Relaxed point defects in Sc4Hf3O12 (P-1)

Each is one defect in a periodic cell, named by the atoms that it adds and removes. Nearby atoms may have rearranged, and its site needn't be the most stable one. Unless it was free, the lattice is the bulk crystal's, which may come from another functional.

Pt in place of one Sc atom (Hf36O144PtSc47, atomic moments summing to 0.9 μB), relaxed in r2SCAN:
228
Lattice="-0.9508 -8.4246 11.82 8.2224 -12.133 0.004 9.2947 3.6995 11.8183" pbc="T T T"
O 7.457 -11.144 0.392
O 2.474 -3.621 0.419
O 4.399 -6.838 1.056
O 6.864 -8.971 1.886
Sc 8.63 -10.194 2.096
O 8.946 -12.275 2.237
O 3.94 -4.613 2.608
Hf 3.622 -6.588 2.934
Hf 2.602 -0.549 2.914
O 2.28 -2.573 3.256
O 5.588 -7.09 3.392
Sc 5.809 -9.17 3.743
Sc 4.838 -3.118 3.734
O 7.582 -10.378 4.015
O 6.608 -4.292 4.025
Pt 7.687 -12.197 4.835
Sc 6.895 -6.186 4.781
O 9.031 -6.462 4.873
O 2.856 -6.433 4.859
O 2.14 -0.587 4.875
Hf 8.828 -9.074 5.238
Hf 1.667 -2.814 5.207
O 10.839 -9.796 5.426
O 4.694 -9.674 5.431
O 3.661 -3.6 5.41
O 7.959 -14.173 5.489
O 6.975 -8.239 5.453
O 5.945 -2.161 5.451
O 8.651 -10.972 6.267
O 5.393 -6.213 6.319
O 1.512 -4.664 6.368
O 7.673 -4.735 6.367
O 4.428 -0.169 6.366
Hf 10.754 -11.583 6.543
Hf 3.525 -5.38 6.539
Hf 9.712 -5.414 6.546
O 6.302 -12.36 6.569
Hf 4.535 -11.401 6.574
O 9.491 -8.114 6.946
O 3.346 -8 6.943
Sc 11.633 -8.317 7.032
Sc 5.485 -8.245 7.013
Sc 4.475 -2.206 7.013
O 2.345 -1.922 6.994
Sc 6.469 -14.379 7.093
O 6.812 -16.266 7.789
O 11.942 -10.204 7.772
O 5.767 -10.129 7.782
O 4.74 -4.095 7.765
Sc 0.392 -5.254 8.037
Sc 6.515 -5.262 8.036
Sc 5.513 0.784 8.05
Sc 7.54 -11.382 8.075
O 0.626 -7.351 8.405
O 12.929 -7.386 8.42
O 6.783 -7.342 8.399
O 9.099 -5.857 8.446
O 2.902 -5.815 8.446
O 5.752 -1.311 8.425
O 7.813 -13.462 8.474
O 3.91 -11.894 8.457
O 10.071 -11.894 8.464
O 8.037 0.226 8.455
Hf 9.788 -13.922 8.896
Hf 8.741 -7.867 8.857
Hf 2.596 -7.84 8.856
Hf 7.721 -1.795 8.862
O 9.509 -15.913 9.206
O 8.435 -9.856 9.172
O 14.631 -9.853 9.193
O 2.316 -9.833 9.188
O 7.445 -3.791 9.177
O 5.554 -14.335 9.422
O 10.672 -8.279 9.439
O 4.518 -8.235 9.441
O 9.647 -2.202 9.439
O 3.489 -2.193 9.476
Sc 5.826 -16.443 9.694
Sc 4.781 -10.35 9.684
Sc 10.956 -10.383 9.676
Sc 3.75 -4.297 9.686
Sc 9.912 -4.308 9.676
O 7.584 -17.625 9.929
O 6.524 -11.579 9.926
O 12.708 -11.571 9.937
O 5.508 -5.49 9.922
O 11.657 -5.515 9.93
Hf 6.958 -13.42 10.696
O 1.817 -7.615 10.738
O 7.976 -7.635 10.745
Hf 12.073 -7.353 10.698
Hf -0.232 -7.332 10.675
Hf 5.922 -7.331 10.695
Hf 4.892 -1.278 10.708
Hf 11.042 -1.276 10.695
O 9.013 -13.719 10.784
O 14.128 -7.657 10.76
O 6.945 -1.578 10.752
Sc 8.877 -16.289 11.179
Sc 1.694 -10.212 11.164
Sc 7.838 -10.225 11.164
Sc 13.999 -10.22 11.178
Sc 12.957 -4.165 11.173
Sc 6.81 -4.15 11.163
O 6.972 -15.455 11.386
O 3.746 -10.841 11.374
O 9.901 -10.843 11.376
O 5.944 -9.378 11.365
O 12.098 -9.388 11.392
O 2.714 -4.777 11.381
O 8.866 -4.766 11.374
O 4.912 -3.319 11.397
O 11.061 -3.32 11.386
O 7.83 1.292 11.361
O 8.715 -18.123 12.242
O 5.484 -13.522 12.235
O 7.683 -12.058 12.236
O 4.465 -7.434 12.237
O 10.607 -7.447 12.245
O 6.657 -5.981 12.236
O 12.803 -6.001 12.241
O 9.565 -1.375 12.226
O 11.644 -13.513 12.259
O 13.841 -12.056 12.254
Sc 3.59 -12.666 12.443
Sc 2.556 -6.615 12.449
Sc 8.71 -6.597 12.447
Sc 9.744 -12.673 12.462
Sc 14.859 -6.611 12.455
Sc 7.668 -0.535 12.452
O 2.447 -9.162 12.838
Hf 5.503 -15.555 12.93
Hf 11.661 -15.562 12.934
O 9.609 -15.278 12.89
Hf 4.484 -9.483 12.927
Hf 10.626 -9.492 12.922
Hf 16.799 -9.491 12.894
O 8.577 -9.2 12.866
O 14.736 -9.211 12.904
Hf 9.593 -3.409 12.922
O 7.54 -3.125 12.87
O 4.906 -11.332 13.673
O 11.045 -11.326 13.7
O 3.851 -5.267 13.701
O 10.005 -5.247 13.691
O 8.94 0.801 13.682
Sc 6.641 -12.529 13.935
Sc 5.611 -6.458 13.931
Sc 11.749 -6.454 13.94
Sc 10.7 -0.38 13.924
Sc 12.8 -12.532 13.952
O 6.902 -14.639 14.191
O 13.051 -14.642 14.199
O 5.896 -8.555 14.162
O 12.025 -8.57 14.196
O 10.984 -2.473 14.188
O 9.118 -13.054 14.44
O 1.915 -6.968 14.431
O 8.1 -6.975 14.428
O 14.217 -6.973 14.436
O 7.036 -0.911 14.441
Hf 8.829 -15.045 14.77
Hf 7.811 -8.966 14.753
Hf 13.934 -8.957 14.778
Hf 6.764 -2.907 14.755
O 7.491 -10.99 15.15
O 3.66 -9.465 15.143
O 6.464 -4.931 15.15
O 12.595 -4.91 15.147
O 8.463 -17.069 15.167
O 10.786 -15.559 15.231
O 13.653 -10.983 15.182
O 9.777 -9.457 15.209
O 15.955 -9.448 15.193
O 8.734 -3.367 15.21
Sc 11.062 -17.645 15.585
Sc 16.167 -11.554 15.583
Sc 10.028 -11.549 15.572
Sc 8.981 -5.469 15.568
O 4.625 -6.654 15.845
O 10.763 -6.642 15.845
O 11.797 -12.74 15.852
O 9.727 -0.51 15.872
Sc 12.085 -14.641 16.61
Sc 4.911 -8.547 16.593
Sc 11.065 -8.538 16.605
Sc 10.023 -2.426 16.602
O 14.225 -14.916 16.681
O 7.042 -8.813 16.672
O 13.216 -8.776 16.709
Hf 6.852 -11.388 17.059
Hf 12.995 -11.444 17.08
Hf 5.821 -5.319 17.064
Hf 11.946 -5.29 17.058
O 8.888 -12.076 17.248
O 7.852 -6.01 17.248
O 12.166 -16.683 17.3
O 15.048 -12.12 17.264
O 11.152 -10.591 17.271
O 10.098 -4.495 17.271
O 8.556 -2.524 18.149
O 10.595 -14.692 18.167
O 12.867 -13.224 18.183
O 9.585 -8.599 18.151
O 5.7 -7.085 18.191
O 11.807 -7.058 18.191
Hf 14.906 -13.896 18.386
Hf 7.723 -7.788 18.367
Sc 9.666 -10.637 18.834
O 13.627 -10.501 18.794
O 7.53 -10.372 18.761
Sc 8.632 -4.569 18.836
O 6.496 -4.282 18.762
O 9.966 -12.531 19.587
O 8.922 -6.467 19.584
Sc 11.731 -13.717 19.876
Sc 10.701 -7.633 19.873
O 10.944 -9.728 20.235
O 14.259 -14.268 20.301
Hf 13.949 -16.29 20.69
Hf 12.907 -10.228 20.687
O 12.619 -12.22 21.022
O 7.663 -4.55 21.236
Sc 7.929 -6.659 21.486
O 9.684 -7.864 21.738
O 12.138 -10.006 22.576
O 14.068 -13.207 23.206
O 9.078 -5.682 23.158
